Relaxed structures from a DFT study of these cases:
- the reaction MoO2Cl2 → MoO2Cl* + Cl* at a full inhibitor layer of 3-hexyne (bound by hexyne + H* → C6H11*; 2.5 per nm²), less one molecule per cell, on amorphous HfO2 with 6.7 OH per nm²
- the reaction O-H* + MoO2Cl2 → O-MoO2Cl* + HCl at a full inhibitor layer of 3-hexyne (bound by hexyne + H* → C6H11*; 2.5 per nm²), less one molecule per cell, on amorphous HfO2 with 6.7 OH per nm²
- the reaction O-[C6H11]* + MoO2Cl2 → O-MoOCl2(O[C6H11])* at a full inhibitor layer of 3-hexyne (bound by hexyne + H* → C6H11*; 2.5 per nm²), less one molecule per cell, on amorphous HfO2 with 6.7 OH per nm²
- MoO2Cl2 adsorbed on a full inhibitor layer of 3-hexyne (bound by hexyne + H* → C6H11*; 2.5 per nm²), less one molecule per cell, on amorphous HfO2 with 6.7 OH per nm²
- the reaction O-[C6H11]* + MoO2Cl2 → O-MoOCl2(O[C6H11])* at a full inhibitor layer of 3-hexyne (bound by hexyne + H* → C6H11*; 2.5 per nm²) on amorphous HfO2 with 6.7 OH per nm²
- the reaction MoO2Cl2 → MoO2Cl* + Cl* at a full inhibitor layer of 3-hexyne (bound by hexyne + H* → C6H11*; 2.5 per nm²) on amorphous HfO2 with 6.7 OH per nm²
- MoO2Cl2 adsorbed on a full inhibitor layer of 3-hexyne (bound by hexyne + H* → C6H11*; 2.5 per nm²) on amorphous HfO2 with 6.7 OH per nm²
- the reaction O-H* + MoO2Cl2 → O-MoO2Cl* + HCl at a full inhibitor layer of 3-hexyne (bound by hexyne + H* → C6H11*; 2.5 per nm²) on amorphous HfO2 with 6.7 OH per nm²

They can include metastable forms and reference structures, such as a clean host or a free molecule. Learned potentials proposed many of the starting structures, and made any amorphous part.

A slab (C18Cl2H44Hf28MoO65), relaxed in r2SCAN+rVV10 with the first 49 atoms held:
158
Lattice="11.0452 0 0 -0.3012 10.8186 0 0 0 30" pbc="T T F"
H 3.936 6.808 6
O 4.147 7.473 6.655
H 0.503 1.544 7.021
H 2.618 3.776 7.005
O 1.034 0.885 7.479
O 1.971 3.436 7.627
H 6.892 8.544 7.691
O 1.544 9.102 7.87
O 9.528 8.735 8.066
Hf 3.057 7.979 8.209
H 4.377 10.627 8.22
O 2.018 6.307 8.3
O 4.565 9.685 8.312
O 6.901 8.257 8.61
Hf -0.088 9.996 8.559
O 10.165 4.413 8.75
Hf 2.333 1.742 8.914
O 4.261 1.958 8.916
Hf 1.026 4.792 8.981
H 6.879 6.044 8.958
O 9.872 0.572 9.287
O 6.962 5.309 9.578
O 7.571 2.533 9.751
Hf 8.725 8.243 9.782
O 1.72 0.124 9.932
Hf 5.617 9.168 10.042
O 1.548 3.061 10.13
Hf 8.717 4.309 10.109
O 3.958 7.954 10.117
Hf 5.618 2.347 10.356
O 9.403 6.454 10.389
O 10.53 9.066 10.431
O 5.564 0.263 10.567
Hf 8.797 1.012 10.78
O 7.66 9.826 10.836
O 0.983 5.385 10.872
O 5.046 4.194 10.951
O 6.887 7.56 10.973
O 9.74 2.813 11.216
Hf 6.206 5.764 11.69
O 1.466 8.172 11.661
Hf 0.733 10.249 11.7
Hf -0.152 6.857 11.828
Hf 0.517 3.438 11.92
O 7.726 4.499 11.956
O 4.279 2.079 12.061
O 6.846 1.814 12.203
Hf 3.387 7.977 12.179
O 5.192 9.052 12.168
O 9.959 0.174 12.265
O 0.989 1.488 12.336
O 4.18 6.123 12.35
Hf 5.173 0.302 12.64
O 10.287 5.045 12.596
O 2.786 10.188 12.559
Hf 4.041 3.958 12.811
O 9.409 8.109 12.798
Hf 7.386 8.694 12.75
O 2.076 3.981 13.14
O 6.764 6.888 13.477
O 6.715 10.465 13.479
Hf 7.485 3.149 13.586
O 5.807 4.323 13.595
O 0.445 9.912 13.732
O 0.396 6.88 13.923
Hf 10.782 1.069 13.982
O -0.063 3.161 14.198
O 8.862 1.756 14.291
O 2.994 8.103 14.253
O 4.486 0.029 14.54
Hf 10.235 5.161 14.581
Hf 10.149 8.619 14.748
O 8.278 4.721 14.826
Hf 2.254 10.085 14.759
O 3.881 2.83 14.923
H 5.746 4.946 14.889
O 7.928 8.769 14.863
O 1.564 1.242 15.039
O 6.512 1.89 14.963
Hf 7.897 0.164 15.144
Hf 1.854 3.349 15.1
O 3.184 5.218 15.113
Hf 7.45 6.678 15.393
Hf 1.903 6.822 15.408
O 9.616 10.542 15.396
O 9.483 6.842 15.593
O 0.757 5.044 15.811
O 5.828 5.389 15.822
O 0.978 8.64 15.879
Hf 4.867 1.42 15.964
O 3.364 0.007 16.688
O 6.571 0.149 16.75
Hf 4.19 4.79 16.855
H 0.68 1.608 17.124
O 6.954 7.487 17.141
O 2.483 3.459 17.182
O 2.99 6.547 17.229
H 9.48 3.824 17.311
H 2.709 0.269 17.351
H 6.182 10.213 17.372
O 5.057 2.896 17.453
H 9.53 8.04 17.517
H 7.149 4.347 17.554
H 9.663 5.469 17.927
H 3.063 7.055 18.046
H 4.909 8.696 18.05
C 0.998 1.888 18.125
H 5.811 3.032 18.057
C 9.648 4.415 18.219
C 1.964 2.808 18.264
C 6.884 8.081 18.325
H 9.269 9.598 18.323
C 9.364 8.52 18.48
H 10.634 4.15 18.592
C 7.206 4.481 18.633
O 5.022 5.388 18.606
C 5.769 8.745 18.718
H 0.764 10.029 18.663
H 10.331 0.986 18.986
H 10.254 8.342 19.082
C 8.537 4.135 19.228
C 6.153 5.066 19.25
C 8.129 7.936 19.154
H 5.738 0.686 19.327
C 0.331 1.169 19.255
H 1.917 5.315 19.283
H 8.282 6.861 19.297
H 3.9 10.642 19.303
H 8.581 3.074 19.513
H 3.61 3.368 19.453
C 2.531 3.249 19.578
C 0.719 10.657 19.557
H 2.04 0.017 19.902
O 2.701 7.899 19.919
C 4.823 10.781 19.87
C 5.561 9.45 20.023
C 1.92 4.562 20.073
H 7.988 8.372 20.143
H 0.308 1.786 20.158
H 8.717 4.694 20.153
H 2.388 2.465 20.325
H 0.185 10.103 20.334
H 0.89 4.417 20.404
H 6.512 9.623 20.532
C 6.141 5.396 20.717
H 4.978 8.808 20.705
H 4.868 0.392 20.84
H 2.5 4.946 20.916
H 5.467 6.244 20.853
H 7.136 5.719 21.034
H 4.686 3.899 21.333
H 6.363 3.362 21.439
Mo 2.237 7.977 21.537
C 5.699 4.217 21.585
Cl 0.085 7.344 21.761
O 2.409 9.568 22.033
H 5.714 4.479 22.645
Cl 3.533 6.718 22.881

A slab (C18Cl2H44Hf28MoO65), relaxed in r2SCAN+rVV10 with the first 49 atoms held:
158
Lattice="11.0452 0 0 -0.3012 10.8186 0 0 0 30" pbc="T T F"
H 3.936 6.808 6
O 4.147 7.473 6.655
H 0.503 1.544 7.021
H 2.618 3.776 7.005
O 1.034 0.885 7.479
O 1.971 3.436 7.627
H 6.892 8.544 7.691
O 1.544 9.102 7.87
O 9.528 8.735 8.066
Hf 3.057 7.979 8.209
H 4.377 10.627 8.22
O 2.018 6.307 8.3
O 4.565 9.685 8.312
O 6.901 8.257 8.61
Hf -0.088 9.996 8.559
O 10.165 4.413 8.75
Hf 2.333 1.742 8.914
O 4.261 1.958 8.916
Hf 1.026 4.792 8.981
H 6.879 6.044 8.958
O 9.872 0.572 9.287
O 6.962 5.309 9.578
O 7.571 2.533 9.751
Hf 8.725 8.243 9.782
O 1.72 0.124 9.932
Hf 5.617 9.168 10.042
O 1.548 3.061 10.13
Hf 8.717 4.309 10.109
O 3.958 7.954 10.117
Hf 5.618 2.347 10.356
O 9.403 6.454 10.389
O 10.53 9.066 10.431
O 5.564 0.263 10.567
Hf 8.797 1.012 10.78
O 7.66 9.826 10.836
O 0.983 5.385 10.872
O 5.046 4.194 10.951
O 6.887 7.56 10.973
O 9.74 2.813 11.216
Hf 6.206 5.764 11.69
O 1.466 8.172 11.661
Hf 0.733 10.249 11.7
Hf -0.152 6.857 11.828
Hf 0.517 3.438 11.92
O 7.726 4.499 11.956
O 4.279 2.079 12.061
O 6.846 1.814 12.203
Hf 3.387 7.977 12.179
O 5.192 9.052 12.168
O 9.963 0.174 12.263
O 0.993 1.489 12.34
O 4.178 6.123 12.349
Hf 5.183 0.305 12.633
O 10.289 5.048 12.602
O 2.785 10.179 12.557
Hf 7.39 8.698 12.749
Hf 4.037 3.955 12.807
O 9.412 8.105 12.796
O 2.073 3.983 13.144
O 6.767 6.893 13.478
O 6.715 10.468 13.481
Hf 7.488 3.155 13.586
O 5.806 4.327 13.581
O 0.449 9.911 13.734
O 0.388 6.884 13.938
Hf 10.787 1.07 13.985
O -0.066 3.164 14.203
O 8.864 1.757 14.277
O 2.986 8.098 14.263
O 4.481 0.061 14.518
Hf 10.225 5.169 14.589
Hf 2.267 10.08 14.749
O 8.272 4.723 14.838
Hf 10.148 8.618 14.751
O 3.882 2.849 14.927
H 5.724 4.964 14.863
O 7.939 8.779 14.85
O 6.521 1.909 14.97
Hf 7.905 0.171 15.144
O 1.569 1.243 15.051
Hf 1.847 3.35 15.108
O 3.161 5.225 15.129
Hf 7.433 6.696 15.397
Hf 1.888 6.823 15.43
O 9.621 10.547 15.394
O 9.469 6.851 15.623
O 0.733 5.041 15.831
O 5.798 5.407 15.794
O 0.973 8.645 15.892
Hf 4.876 1.428 15.957
O 6.565 0.153 16.731
O 3.131 10.768 16.668
Hf 4.184 4.787 16.855
H 9.011 3.041 17.025
O 6.838 7.572 17.075
H 1.078 1.245 17.225
O 2.455 3.437 17.188
O 2.953 6.508 17.27
H 6.135 10.209 17.337
H 2.824 0.187 17.381
H 7.13 4.43 17.35
O 5.03 2.896 17.467
H 9.326 8.564 17.48
H 4.729 8.728 17.896
H 5.806 3.034 18.044
C 9.099 2.878 18.106
H 3.023 6.97 18.113
C 1.363 1.602 18.212
H 10.138 2.626 18.32
C 2.079 2.737 18.296
C 6.703 8.169 18.254
H 8.468 2.019 18.359
C 7.284 4.542 18.42
H 1.057 9.684 18.422
H 8.78 10.005 18.351
C 9.07 8.957 18.463
O 5.098 5.414 18.557
C 5.552 8.786 18.608
H 9.38 4.929 18.657
C 8.652 4.129 18.865
H 4.727 0.493 19.098
C 6.271 5.098 19.128
C 7.951 8.131 19.089
H 9.971 8.914 19.073
H 8.27 7.086 19.159
H 10.844 0.662 19.301
C 0.886 0.779 19.368
H 1.085 5.081 19.351
C 1.218 10.203 19.372
H 6.433 0.617 19.522
H 3.343 3.994 19.458
C 2.437 3.398 19.59
H 2.294 10.258 19.557
C 5.479 0.181 19.828
H 8.698 3.949 19.943
C 5.268 9.472 19.911
C 1.292 4.288 20.074
H 7.753 8.48 20.103
H 0.376 3.707 20.202
O 2.595 7.352 20.232
H 0.763 9.592 20.158
H 1.083 1.274 20.322
H 2.673 2.646 20.347
H 4.313 9.097 20.292
C 6.337 5.435 20.59
H 6.139 6.51 20.676
H 6.015 9.204 20.663
H 5.201 0.611 20.795
H 1.539 4.736 21.038
H 7.347 5.262 20.966
H 4.301 4.931 21.136
H 5.44 3.592 21.315
C 5.316 4.672 21.433
Cl 10.686 7.33 21.606
Mo 1.88 7.559 21.74
H 5.424 4.913 22.492
Cl 2.503 9.522 22.65
O 2.477 6.353 22.737

A slab (C18Cl2H44Hf28MoO65), relaxed in r2SCAN+rVV10 with the first 49 atoms held:
158
Lattice="11.0452 0 0 -0.3012 10.8186 0 0 0 30" pbc="T T F"
H 3.936 6.808 6
O 4.147 7.473 6.655
H 0.503 1.544 7.021
H 2.618 3.776 7.005
O 1.034 0.885 7.479
O 1.971 3.436 7.627
H 6.892 8.544 7.691
O 1.544 9.102 7.87
O 9.528 8.735 8.066
Hf 3.057 7.979 8.209
H 4.377 10.627 8.22
O 2.018 6.307 8.3
O 4.565 9.685 8.312
O 6.901 8.257 8.61
Hf -0.088 9.996 8.559
O 10.165 4.413 8.75
Hf 2.333 1.742 8.914
O 4.261 1.958 8.916
Hf 1.026 4.792 8.981
H 6.879 6.044 8.958
O 9.872 0.572 9.287
O 6.962 5.309 9.578
O 7.571 2.533 9.751
Hf 8.725 8.243 9.782
O 1.72 0.124 9.932
Hf 5.617 9.168 10.042
O 1.548 3.061 10.13
Hf 8.717 4.309 10.109
O 3.958 7.954 10.117
Hf 5.618 2.347 10.356
O 9.403 6.454 10.389
O 10.53 9.066 10.431
O 5.564 0.263 10.567
Hf 8.797 1.012 10.78
O 7.66 9.826 10.836
O 0.983 5.385 10.872
O 5.046 4.194 10.951
O 6.887 7.56 10.973
O 9.74 2.813 11.216
Hf 6.206 5.764 11.69
O 1.466 8.172 11.661
Hf 0.733 10.249 11.7
Hf -0.152 6.857 11.828
Hf 0.517 3.438 11.92
O 7.726 4.499 11.956
O 4.279 2.079 12.061
O 6.846 1.814 12.203
Hf 3.387 7.977 12.179
O 5.192 9.052 12.168
O 9.959 0.173 12.265
O 0.988 1.487 12.336
O 4.178 6.121 12.347
Hf 5.175 0.303 12.638
O 10.292 5.047 12.603
O 2.787 10.185 12.558
Hf 7.388 8.699 12.747
Hf 4.041 3.96 12.808
O 9.409 8.102 12.795
O 2.078 3.971 13.142
O 6.757 6.891 13.475
O 6.714 10.468 13.477
Hf 7.493 3.147 13.585
O 5.81 4.316 13.586
O 0.447 9.911 13.733
O 0.38 6.887 13.937
Hf 10.786 1.068 13.984
O -0.065 3.165 14.203
O 8.866 1.752 14.286
O 2.989 8.104 14.256
O 4.484 0.053 14.532
Hf 10.231 5.17 14.59
O 8.281 4.721 14.828
Hf 10.147 8.612 14.752
O 7.94 8.776 14.848
Hf 2.261 10.088 14.755
H 5.761 4.902 14.893
O 1.571 1.245 15.04
O 6.521 1.894 14.964
O 3.888 2.848 14.953
Hf 7.901 0.163 15.142
Hf 1.851 3.352 15.107
O 3.172 5.221 15.108
Hf 7.431 6.676 15.381
Hf 1.9 6.827 15.421
O 9.622 10.542 15.4
O 9.463 6.851 15.636
O 0.745 5.044 15.825
O 5.841 5.347 15.822
O 0.975 8.646 15.887
Hf 4.882 1.425 15.972
O 6.57 0.143 16.739
O 3.096 10.811 16.681
Hf 4.188 4.783 16.846
O 6.738 7.555 17.026
H 0.847 1.425 17.165
O 2.464 3.45 17.194
O 2.973 6.535 17.227
H 2.757 0.262 17.354
H 6.156 10.2 17.351
O 5.075 2.902 17.47
H 7.222 4.472 17.704
H 9.133 9.443 17.691
H 5.806 3.033 18.097
H 3.08 7.013 18.059
H 4.764 8.787 18.099
C 1.179 1.714 18.16
C 6.745 8.118 18.225
C 2.039 2.74 18.28
H 0.937 9.779 18.347
H 8.892 2.511 18.461
O 4.98 5.429 18.583
H 8.596 7.156 18.571
C 5.669 8.785 18.706
C 8.9 9.283 18.747
C 7.21 4.676 18.774
H 9.316 4.916 19.041
C 8.06 8.027 18.952
H 8.376 10.171 19.11
H 10.655 0.702 19.166
C 0.685 0.858 19.283
H 1.717 5.233 19.335
C 6.085 5.21 19.305
H 9.844 9.196 19.28
C 1.078 10.314 19.291
H 4.559 0.237 19.362
H 6.253 0.71 19.38
H 3.604 3.551 19.448
C 8.815 2.881 19.489
C 8.479 4.374 19.505
H 2.15 10.425 19.466
C 2.563 3.25 19.584
C 5.496 0.135 19.917
O 2.768 7.745 19.939
H 8.036 2.304 19.995
H 9.767 2.68 19.982
H 7.897 7.863 20.02
C 5.609 9.483 20.029
C 1.744 4.44 20.086
H 0.663 9.688 20.088
H 0.82 1.347 20.251
H 2.562 2.452 20.328
H 0.714 4.145 20.296
H 8.426 4.722 20.54
H 6.572 9.422 20.541
H 4.894 8.969 20.687
C 5.946 5.606 20.753
H 5.187 6.39 20.796
H 5.357 0.591 20.901
H 2.184 4.837 21.003
H 6.881 6.04 21.116
H 4.6 4.003 21.343
Cl -0.019 7.26 21.529
Mo 2.16 7.839 21.506
H 6.304 3.655 21.64
C 5.547 4.442 21.662
O 3.024 6.733 22.422
Cl 2.502 9.858 22.448
H 5.426 4.777 22.694

A slab (C18ClH43Hf28MoO65), relaxed in r2SCAN+rVV10 with the first 49 atoms held:
156
Lattice="11.0452 0 0 -0.3012 10.8186 0 0 0 30" pbc="T T F"
H 3.936 6.808 6
O 4.147 7.473 6.655
H 0.503 1.544 7.021
H 2.618 3.776 7.005
O 1.034 0.885 7.479
O 1.971 3.436 7.627
H 6.892 8.544 7.691
O 1.544 9.102 7.87
O 9.528 8.735 8.066
Hf 3.057 7.979 8.209
H 4.377 10.627 8.22
O 2.018 6.307 8.3
O 4.565 9.685 8.312
O 6.901 8.257 8.61
Hf -0.088 9.996 8.559
O 10.165 4.413 8.75
Hf 2.333 1.742 8.914
O 4.261 1.958 8.916
Hf 1.026 4.792 8.981
H 6.879 6.044 8.958
O 9.872 0.572 9.287
O 6.962 5.309 9.578
O 7.571 2.533 9.751
Hf 8.725 8.243 9.782
O 1.72 0.124 9.932
Hf 5.617 9.168 10.042
O 1.548 3.061 10.13
Hf 8.717 4.309 10.109
O 3.958 7.954 10.117
Hf 5.618 2.347 10.356
O 9.403 6.454 10.389
O 10.53 9.066 10.431
O 5.564 0.263 10.567
Hf 8.797 1.012 10.78
O 7.66 9.826 10.836
O 0.983 5.385 10.872
O 5.046 4.194 10.951
O 6.887 7.56 10.973
O 9.74 2.813 11.216
Hf 6.206 5.764 11.69
O 1.466 8.172 11.661
Hf 0.733 10.249 11.7
Hf -0.152 6.857 11.828
Hf 0.517 3.438 11.92
O 7.726 4.499 11.956
O 4.279 2.079 12.061
O 6.846 1.814 12.203
Hf 3.387 7.977 12.179
O 5.192 9.052 12.168
O 9.985 0.187 12.232
O 1.015 1.514 12.353
O 4.166 6.118 12.373
O 2.791 10.172 12.521
Hf 5.186 0.302 12.619
O 10.296 5.044 12.599
Hf 4.035 3.93 12.791
O 9.393 8.113 12.776
Hf 7.367 8.684 12.768
O 2.085 4.06 13.265
O 6.759 6.874 13.487
O 6.676 10.457 13.518
Hf 7.466 3.168 13.588
O 5.786 4.329 13.576
O 0.424 9.937 13.711
O 0.376 6.906 13.93
Hf 10.756 1.069 13.968
O 8.827 1.728 14.203
O -0.074 3.141 14.212
O 2.92 8.14 14.256
O 4.378 0.282 14.45
Hf 10.289 5.149 14.575
Hf 10.106 8.631 14.728
Hf 2.26 10.094 14.709
O 8.332 4.69 14.809
O 3.863 3.033 14.942
O 7.933 8.763 14.853
O 6.519 1.947 15.025
O 1.54 1.235 15.083
H 5.682 4.844 15.065
Hf 7.881 0.182 15.162
Hf 1.863 3.241 15.189
Hf 7.46 6.607 15.401
O 9.591 10.559 15.374
Hf 1.768 6.955 15.538
O 9.502 6.83 15.605
O 0.9 5.007 15.718
O 0.928 8.788 15.857
Hf 4.856 1.482 15.986
O 5.898 5.251 15.954
O 3.376 6.067 16.201
H 9.06 2.419 16.513
O 3.201 10.696 16.602
O 6.469 0.118 16.688
H 7.526 4.153 17.115
O 6.949 7.468 17.087
H 1.297 1.299 17.243
O 2.656 3.448 17.292
H 6.06 10.178 17.302
Hf 4.416 4.861 17.363
H 2.84 10.448 17.462
H 10.254 1.733 17.622
C 9.272 2.2 17.565
O 5.182 2.844 17.555
O 1.055 6.876 17.676
H 9.443 9.075 17.668
H 8.527 1.482 17.924
H 6.086 2.899 17.928
H 10.002 4.166 18.028
H 4.962 8.687 18.048
C 7.855 4.139 18.149
C 1.587 1.563 18.255
C 6.928 8.053 18.284
C 2.329 2.668 18.392
C 9.191 3.501 18.366
C 5.834 8.724 18.7
O 2.725 8.805 18.733
C 9.193 9.049 18.731
O 5.835 5.189 18.751
H 8.659 6.96 18.796
H 0.6 10.48 18.775
O 3.412 6.081 18.918
Mo 2.102 7.247 19.008
H 8.775 10.023 18.998
C 7.037 4.698 19.07
C 8.213 7.924 19.054
H 4.86 0.303 19.235
C 1.042 0.616 19.293
H 10.125 8.92 19.284
H 9.383 3.303 19.424
H 6.581 0.606 19.467
H 0.023 0.929 19.564
H 3.618 3.902 19.604
C 2.785 3.203 19.717
H 1.138 4.609 19.791
C 5.71 0.099 19.892
C 5.657 9.411 20.018
H 8.014 7.913 20.128
H 3.184 2.388 20.321
H 2.856 0.073 20.369
C 1.638 3.893 20.448
C 7.341 4.794 20.538
H 4.8 8.967 20.541
C 1.818 0.335 20.577
H 0.879 3.166 20.744
H 8.419 4.761 20.71
H 6.526 9.245 20.658
H 5.495 0.55 20.864
H 6.984 5.77 20.878
H 7.027 2.706 21.047
Cl 0.994 7.299 20.996
H 5.569 3.698 21.137
H 1.062 10.303 21.088
H 1.806 1.171 21.276
C 6.643 3.688 21.332
H 1.981 4.419 21.34
H 6.795 3.815 22.405

A slab (C18H44Hf28O63), relaxed in r2SCAN+rVV10 with the first 49 atoms held:
153
Lattice="11.0452 0 0 -0.3012 10.8186 0 0 0 30" pbc="T T F"
H 3.936 6.808 6
O 4.147 7.473 6.655
H 0.503 1.544 7.021
H 2.618 3.776 7.005
O 1.034 0.885 7.479
O 1.971 3.436 7.627
H 6.892 8.544 7.691
O 1.544 9.102 7.87
O 9.528 8.735 8.066
Hf 3.057 7.979 8.209
H 4.377 10.627 8.22
O 2.018 6.307 8.3
O 4.565 9.685 8.312
O 6.901 8.257 8.61
Hf -0.088 9.996 8.559
O 10.165 4.413 8.75
Hf 2.333 1.742 8.914
O 4.261 1.958 8.916
Hf 1.026 4.792 8.981
H 6.879 6.044 8.958
O 9.872 0.572 9.287
O 6.962 5.309 9.578
O 7.571 2.533 9.751
Hf 8.725 8.243 9.782
O 1.72 0.124 9.932
Hf 5.617 9.168 10.042
O 1.548 3.061 10.13
Hf 8.717 4.309 10.109
O 3.958 7.954 10.117
Hf 5.618 2.347 10.356
O 9.403 6.454 10.389
O 10.53 9.066 10.431
O 5.564 0.263 10.567
Hf 8.797 1.012 10.78
O 7.66 9.826 10.836
O 0.983 5.385 10.872
O 5.046 4.194 10.951
O 6.887 7.56 10.973
O 9.74 2.813 11.216
Hf 6.206 5.764 11.69
O 1.466 8.172 11.661
Hf 0.733 10.249 11.7
Hf -0.152 6.857 11.828
Hf 0.517 3.438 11.92
O 7.726 4.499 11.956
O 4.279 2.079 12.061
O 6.846 1.814 12.203
Hf 3.387 7.977 12.179
O 5.192 9.052 12.168
O 9.959 0.17 12.264
O 0.987 1.485 12.337
O 4.177 6.119 12.347
Hf 5.175 0.303 12.636
O 10.292 5.045 12.601
O 2.789 10.18 12.555
Hf 7.389 8.697 12.748
Hf 4.038 3.969 12.802
O 9.411 8.1 12.794
O 2.08 3.934 13.144
O 6.762 6.889 13.477
O 6.708 10.464 13.484
Hf 7.491 3.145 13.59
O 5.805 4.311 13.587
O 0.45 9.911 13.733
O 0.39 6.882 13.928
Hf 10.788 1.067 13.985
O -0.069 3.161 14.21
O 8.866 1.748 14.277
O 2.998 8.105 14.256
O 4.471 0.079 14.525
Hf 10.229 5.167 14.588
Hf 10.151 8.614 14.75
O 8.28 4.717 14.834
O 7.942 8.775 14.845
Hf 2.262 10.087 14.755
H 5.762 4.935 14.869
O 1.573 1.242 15.049
O 6.529 1.895 14.984
O 3.903 2.879 15.042
Hf 7.906 0.159 15.144
Hf 1.841 3.346 15.123
O 3.156 5.212 15.07
Hf 7.44 6.686 15.393
Hf 1.9 6.824 15.411
O 9.624 10.54 15.395
O 9.476 6.849 15.621
O 0.741 5.046 15.829
O 5.832 5.373 15.804
O 0.98 8.641 15.883
Hf 4.896 1.405 15.997
O 6.576 0.121 16.743
O 3.115 10.767 16.682
Hf 4.186 4.719 16.791
O 6.866 7.562 17.069
O 2.428 3.449 17.208
O 3.004 6.502 17.197
H 1.01 1.298 17.264
H 6.134 10.17 17.338
H 2.801 0.169 17.395
O 5.053 2.861 17.504
H 7.194 4.443 17.573
H 9.293 8.602 17.605
H 4.68 8.64 17.76
H 3.226 6.987 17.997
H 9.021 2.62 18.101
H 5.776 3.015 18.138
C 6.639 8.136 18.245
C 1.272 1.668 18.253
C 2.012 2.786 18.332
H 8.645 10.041 18.41
O 4.978 5.387 18.535
C 5.441 8.692 18.537
C 7.213 4.63 18.645
C 8.966 9.007 18.564
H 1.112 9.742 18.613
H 9.304 4.984 18.87
H 1.557 5.355 19.021
H 4.714 0.435 19.083
C 7.839 8.156 19.148
C 8.951 2.894 19.159
C 6.104 5.15 19.22
H 9.831 9.014 19.227
H 10.758 0.645 19.267
C 8.521 4.352 19.314
H 8.189 7.126 19.26
C 0.779 0.849 19.407
H 3.481 3.748 19.497
C 1.214 10.33 19.53
H 8.23 2.222 19.632
H 9.93 2.722 19.606
C 2.433 3.458 19.6
H 6.374 0.397 19.672
H 2.277 10.495 19.716
C 5.04 9.309 19.846
C 5.364 0.023 19.859
C 1.592 4.702 19.894
H 0.565 4.427 20.146
H 7.568 8.525 20.138
H 4.025 8.975 20.091
H 0.861 1.399 20.347
H 2.38 2.757 20.434
H 8.483 4.611 20.375
H 0.818 9.734 20.356
H 2.013 5.264 20.731
C 6.009 5.498 20.684
H 5.674 8.938 20.654
H 5.025 0.419 20.82
H 5.226 6.254 20.784
H 6.942 5.956 21.023
H 4.747 3.826 21.27
H 6.471 3.531 21.482
C 5.689 4.289 21.566
H 5.608 4.579 22.615

A slab (C18H44Hf28O63), relaxed in r2SCAN+rVV10 with the first 49 atoms held:
153
Lattice="11.0452 0 0 -0.3012 10.8186 0 0 0 30" pbc="T T F"
H 3.936 6.808 6
O 4.147 7.473 6.655
H 0.503 1.544 7.021
H 2.618 3.776 7.005
O 1.034 0.885 7.479
O 1.971 3.436 7.627
H 6.892 8.544 7.691
O 1.544 9.102 7.87
O 9.528 8.735 8.066
Hf 3.057 7.979 8.209
H 4.377 10.627 8.22
O 2.018 6.307 8.3
O 4.565 9.685 8.312
O 6.901 8.257 8.61
Hf -0.088 9.996 8.559
O 10.165 4.413 8.75
Hf 2.333 1.742 8.914
O 4.261 1.958 8.916
Hf 1.026 4.792 8.981
H 6.879 6.044 8.958
O 9.872 0.572 9.287
O 6.962 5.309 9.578
O 7.571 2.533 9.751
Hf 8.725 8.243 9.782
O 1.72 0.124 9.932
Hf 5.617 9.168 10.042
O 1.548 3.061 10.13
Hf 8.717 4.309 10.109
O 3.958 7.954 10.117
Hf 5.618 2.347 10.356
O 9.403 6.454 10.389
O 10.53 9.066 10.431
O 5.564 0.263 10.567
Hf 8.797 1.012 10.78
O 7.66 9.826 10.836
O 0.983 5.385 10.872
O 5.046 4.194 10.951
O 6.887 7.56 10.973
O 9.74 2.813 11.216
Hf 6.206 5.764 11.69
O 1.466 8.172 11.661
Hf 0.733 10.249 11.7
Hf -0.152 6.857 11.828
Hf 0.517 3.438 11.92
O 7.726 4.499 11.956
O 4.279 2.079 12.061
O 6.846 1.814 12.203
Hf 3.387 7.977 12.179
O 5.192 9.052 12.168
O 9.955 0.171 12.266
O 0.984 1.486 12.33
O 4.181 6.125 12.35
Hf 5.178 0.304 12.64
O 10.285 5.046 12.596
O 2.784 10.186 12.562
Hf 7.388 8.695 12.748
Hf 4.046 3.956 12.817
O 9.409 8.104 12.8
O 2.078 3.99 13.138
O 6.768 6.887 13.478
O 6.717 10.467 13.477
Hf 7.483 3.155 13.587
O 5.809 4.333 13.604
O 0.44 9.906 13.73
O 0.395 6.878 13.925
Hf 10.777 1.065 13.977
O -0.064 3.159 14.189
O 8.86 1.757 14.291
O 2.996 8.096 14.259
O 4.49 0.025 14.54
Hf 10.233 5.162 14.581
O 8.281 4.72 14.839
Hf 10.147 8.617 14.754
Hf 2.254 10.089 14.752
O 3.881 2.833 14.904
H 5.739 4.959 14.937
O 7.927 8.771 14.857
O 1.571 1.234 15.01
O 6.509 1.896 14.951
Hf 7.893 0.169 15.145
Hf 1.85 3.345 15.094
O 3.181 5.212 15.134
Hf 7.458 6.684 15.386
Hf 1.894 6.818 15.407
O 9.615 10.541 15.401
O 9.49 6.849 15.61
O 0.748 5.034 15.812
O 5.824 5.402 15.862
O 0.982 8.642 15.881
Hf 4.867 1.431 15.954
O 3.357 0.028 16.679
O 6.557 0.158 16.74
Hf 4.17 4.779 16.879
H 0.812 1.549 17.009
O 6.997 7.495 17.135
H 4.669 8.538 17.081
O 2.469 3.413 17.165
H 2.707 0.296 17.342
O 2.935 6.509 17.251
H 6.051 10.167 17.268
O 5.07 2.905 17.448
C 0.962 1.843 18.046
H 7.262 4.589 18.031
H 3.104 7.044 18.032
H 5.796 3.037 18.088
C 5.152 8.614 18.052
C 6.385 8.067 18.161
C 1.853 2.827 18.251
H 0.791 9.907 18.34
H 9.046 8.727 18.38
H 10.297 0.732 18.596
O 4.887 5.371 18.693
H 4.818 0.478 18.936
H 8.056 1.876 18.894
H 3.28 9.148 18.887
C 0.23 0.97 19.022
H 8.09 10.074 19.019
C 7.019 4.43 19.081
C 4.329 9.139 19.201
C 8.422 9.051 19.216
C 0.68 10.475 19.269
H 2.291 4.512 19.419
C 7.226 8.115 19.401
H 3.445 3.215 19.532
C 2.368 3.421 19.525
C 5.804 4.839 19.512
H 9.061 4.085 19.577
H 7.579 7.1 19.604
C 4.686 10.54 19.705
H 1.677 10.677 19.669
C 7.969 2.257 19.916
C 8.07 3.785 19.937
H 0.037 1.469 19.968
H 4.386 8.445 20.047
H 0.153 9.838 19.982
H 5.738 10.595 19.992
H 9.042 9.067 20.114
H 6.998 1.936 20.3
H 6.629 8.437 20.255
H 8.748 1.783 20.518
H 4.083 10.811 20.576
C 1.769 3.002 20.858
H 0.711 3.255 20.927
H 1.882 1.933 21.039
H 8.003 4.137 20.97
H 4.292 4.575 20.969
C 5.369 4.741 20.955
H 5.207 6.872 21.312
H 5.836 3.875 21.428
H 2.286 3.526 21.665
C 5.683 6.001 21.762
H 6.757 6.191 21.799
H 5.317 5.906 22.786
